Relaxed crystal structures

Fe3Sb4O6F6 (R3m), relaxed in r2SCAN+U:
{"group": "R3m", "cell": {"a": 11.793, "c": 7.101}, "sites": [["Fe", "9b", 0.1654, 0.8346, 0], ["Sb", "3a", 0, 0, 0.9846], ["Sb", "9b", 0.1043, 0.8957, 0.5598], ["O", "9b", 0.0813, 0.9187, 0.8323], ["O", "9b", 0.2519, 0.7481, 0.1674], ["F", "18c", 0.0011, 0.2547, 0.1717]]}

Fe3O4F (Cc), relaxed in r2SCAN+U:
{"group": "Cc", "cell": {"a": 10.302, "b": 5.072, "c": 7.012, "beta": 110.72}, "sites": [["Fe", "4a", 0, -0.0027, 0], ["Fe", "4a", 0.3932, -0.0102, 0.2911], ["Fe", "4a", 0.6446, 0.0238, 0.2368], ["O", "4a", 0.0956, 0.3368, 0.4516], ["O", "4a", 0.9326, 0.3403, 0.0607], ["O", "4a", 0.5163, 0.3103, 0.2605], ["O", "4a", 0.3219, 0.339, 0.8528], ["F", "4a", 0.7068, 0.34, 0.6623]]}

FeSbO3 (R3m), relaxed in r2SCAN+U:
{"group": "R3m", "cell": {"a": 5.646, "c": 7.165}, "sites": [["Fe", "3a", 0, 0, 0], ["Sb", "3a", 0, 0, 0.4051], ["O", "9b", 0.1786, 0.8214, 0.8845]]}

Fe3O4F (Cc), relaxed in r2SCAN+U:
{"group": "Cc", "cell": {"a": 14.665, "b": 5.018, "c": 5.471, "beta": 124.23}, "sites": [["Fe", "4a", 0, 0.2858, 0], ["Fe", "4a", 0.1829, 0.2489, 0.9263], ["Fe", "4a", 0.8017, 0.2583, 0.0545], ["O", "4a", 0.2486, 0.5576, 0.2519], ["O", "4a", 0.1502, 0.0986, 0.2314], ["O", "4a", 0.3409, 0.0959, 0.2644], ["O", "4a", 0.042, 0.5838, 0.2487], ["F", "4a", 0.4503, 0.5795, 0.2427]]}

Fe3O4F (C2), relaxed in r2SCAN+U:
{"group": "C2", "cell": {"a": 14.777, "b": 5.043, "c": 5.462, "beta": 124.64}, "sites": [["Fe", "4c", 0.7537, 0.2692, 0.789], ["Fe", "4c", 0.9424, 0.2462, 0.6901], ["Fe", "4c", 0.5609, 0.255, 0.8156], ["O", "2a", 0, 0.5567, 0], ["O", "2b", 0, 0.4473, 0.5], ["O", "4c", 0.9046, 0.1051, 0.9801], ["O", "4c", 0.9064, 0.9084, 0.488], ["O", "4c", 0.7959, 0.595, 0.0042], ["F", "4c", 0.7944, 0.4281, 0.5056]]}

Fe3O4F (Cc), relaxed in r2SCAN:
{"group": "Cc", "cell": {"a": 14.656, "b": 5.005, "c": 5.427, "beta": 124.02}, "sites": [["Fe", "4a", 0, 0.2896, 0], ["Fe", "4a", 0.1824, 0.2433, 0.926], ["Fe", "4a", 0.8016, 0.2555, 0.0508], ["O", "4a", 0.2484, 0.5554, 0.2536], ["O", "4a", 0.1493, 0.094, 0.2313], ["O", "4a", 0.3408, 0.0944, 0.2689], ["O", "4a", 0.0434, 0.5808, 0.251], ["F", "4a", 0.4507, 0.5774, 0.2426]]}
